Relaxed structures from a DFT study of the aqueous equilibrium [Si(C2H4NO2)(OH)5]²⁻ + C2H5NO2 ⇌ [Si(C2H4NO2)2(OH)4]²⁻ + H2O; ligand, in any protonation state: glycinate

They can include metastable forms and fragments. Learned potentials proposed many of the starting structures.

A dissolved species (4 C, 12 H, 2 N, 8 O and 1 Si atoms, charge -2, singlet), relaxed in B3LYP-D4 in a continuum of water:
27
pbc="F F F"
Si 0.135 0.622 0.341
N 2.114 0.359 0.243
C 2.684 -0.715 -0.591
C 2.709 -2.071 0.125
O 2.731 -2.068 1.385
O 2.762 -3.094 -0.61
H 2.453 0.224 1.201
H 2.489 1.259 -0.063
H 3.73 -0.474 -0.846
H 2.123 -0.79 -1.529
N -1.84 1.082 0.438
C -2.881 0.086 0.125
C -2.954 -0.286 -1.36
O -3.653 -1.294 -1.645
O -2.359 0.451 -2.197
H -1.989 1.911 -0.144
H -1.981 1.399 1.4
H -3.874 0.478 0.405
H -2.703 -0.82 0.717
O -0.196 -1.032 -0.129
O 0.448 2.258 0.915
O 0.084 0.096 2.019
O 0.197 1.19 -1.307
H -0.148 -1.163 -1.083
H 0.538 2.275 1.876
H 0.021 -0.866 2.081
H -0.639 0.982 -1.769

A dissolved species (4 C, 10 H, 2 N, 7 O and 1 Si atoms, charge -2, singlet), relaxed in B3LYP-D4 in a continuum of water:
24
pbc="F F F"
Si 0.108 -0.852 0.472
N -1.918 -1.135 0.274
C -2.845 -0.12 -0.27
C -2.877 -0.043 -1.8
O -2.065 -0.757 -2.46
O -3.727 0.736 -2.297
H -2.195 -1.333 1.239
H -2.057 -2.021 -0.222
H -3.873 -0.319 0.071
H -2.556 0.867 0.12
N 2.121 -0.437 0.596
C 2.77 0.717 -0.06
C 2.618 2.044 0.691
O 1.893 2.073 1.729
O 3.241 3.025 0.214
H 2.53 -1.292 0.211
H 2.376 -0.452 1.588
H 2.343 0.838 -1.066
H 3.848 0.531 -0.183
O -0.276 0.559 1.278
O 0.288 -2.231 1.233
O 0.296 -0.722 -1.183
H 0.498 1.121 1.531
H -0.539 -0.797 -1.707

A dissolved species (4 C, 12 H, 2 N, 8 O and 1 Si atoms, charge -2, singlet), relaxed in B3LYP-D4 in a continuum of water:
27
pbc="F F F"
Si -0.554 -0.327 1.104
N 0.047 -1.806 -0.206
C 1.478 -2.122 -0.353
C 2.235 -1.124 -1.234
O 3.491 -1.146 -1.153
O 1.564 -0.388 -2.011
H -0.429 -2.632 0.162
H -0.351 -1.67 -1.14
H 1.6 -3.114 -0.821
H 1.943 -2.167 0.639
N -0.652 0.798 -0.56
C -0.546 2.262 -0.47
C -0.613 2.992 -1.82
O -0.418 4.24 -1.776
O -0.868 2.327 -2.859
H -1.529 0.565 -1.031
H 0.096 0.46 -1.188
H 0.4 2.521 0.024
H -1.356 2.648 0.163
O -1.308 0.918 2.068
O -2.134 -0.996 0.716
O -0.221 -1.471 2.396
O 1.068 0.292 1.221
H -0.652 1.508 2.459
H -2.834 -0.455 1.105
H -1.018 -1.958 2.64
H 1.559 -0.156 1.921

A dissolved species (4 C, 12 H, 2 N, 8 O and 1 Si atoms, charge -2, singlet), relaxed in B3LYP-D4 in a continuum of water:
27
pbc="F F F"
Si -1.238 0.203 -0.14
N 0.173 -0.372 1.128
C 0.616 0.461 2.255
C 1.528 -0.269 3.254
O 1.677 -1.514 3.136
O 2.048 0.454 4.149
H 0.998 -0.632 0.562
H -0.166 -1.259 1.507
H -0.263 0.825 2.806
H 1.142 1.343 1.868
N 0.285 0.843 -1.366
C 0.839 -0.005 -2.436
C 1.791 -1.089 -1.921
O 2.047 -2.033 -2.713
O 2.29 -0.941 -0.769
H -0.105 1.687 -1.791
H 1.058 1.178 -0.784
H 1.417 0.613 -3.144
H 0.019 -0.468 -2.998
O -2.508 -0.241 0.985
O -1.034 -1.44 -0.738
O -2.287 0.683 -1.473
O -1.138 1.815 0.533
H -2.746 -1.171 0.873
H -1.478 -1.55 -1.588
H -3.21 0.488 -1.265
H -1.756 2.393 0.068

A dissolved species with 12 outer waters (4 C, 36 H, 2 N, 20 O and 1 Si atoms, charge -2, singlet), relaxed in B3LYP-D4 in a continuum of water:
63
pbc="F F F"
Si -0.467 -1.5 1.876
N 0.054 -2.98 0.575
C 1.463 -3.397 0.454
C 2.349 -2.408 -0.301
O 3.593 -2.545 -0.141
O 1.81 -1.561 -1.065
H -0.47 -3.781 0.935
H -0.331 -2.843 -0.373
H 1.52 -4.351 -0.096
H 1.88 -3.571 1.453
N -0.418 -0.334 0.255
C 0.006 1.062 0.404
C -0.232 1.958 -0.805
O 0.238 3.125 -0.717
O -0.89 1.512 -1.791
H -1.342 -0.362 -0.177
H 0.233 -0.782 -0.405
H 1.076 1.082 0.639
H -0.521 1.521 1.249
O -1.169 -0.211 2.828
O -2.101 -2.026 1.441
O -0.311 -2.679 3.174
O 1.189 -1.011 2.101
H -0.512 0.358 3.254
H -2.751 -1.609 2.023
H -1.114 -3.192 3.331
H 1.686 -1.58 2.71
O 2.116 -3.03 4.188
H 1.157 -2.998 3.926
H 2.16 -2.565 5.036
O 0.2 -0.696 -3.164
H 0.886 -0.992 -2.531
H -0.218 0.069 -2.713
O 2.126 5.545 -3.964
H 1.268 5.335 -3.514
H 2.134 6.511 -4.038
O -3.29 1.234 1.806
H -3.319 1.073 0.839
H -2.512 0.725 2.139
O -0.228 4.928 -2.713
H -0.792 4.384 -3.306
H -0.039 4.302 -1.969
O 5.15 -0.772 -1.478
H 4.575 -1.421 -0.991
H 6.044 -0.936 -1.145
O 1.527 3.678 1.672
H 1.059 3.513 0.815
H 1.032 4.399 2.089
O 1.548 1.394 3.423
H 1.49 0.571 2.881
H 1.518 2.136 2.782
O -3.53 0.813 -1.003
H -2.651 1.055 -1.36
H -3.547 -0.171 -1.026
O -3.401 -1.961 -0.867
H -4.209 -2.49 -0.791
H -2.935 -2.035 0.017
O -1.673 2.894 -3.995
H -2.638 2.961 -3.939
H -1.404 2.388 -3.185
O -1.222 -2.956 -2.261
H -0.797 -2.155 -2.64
H -2.052 -2.627 -1.849
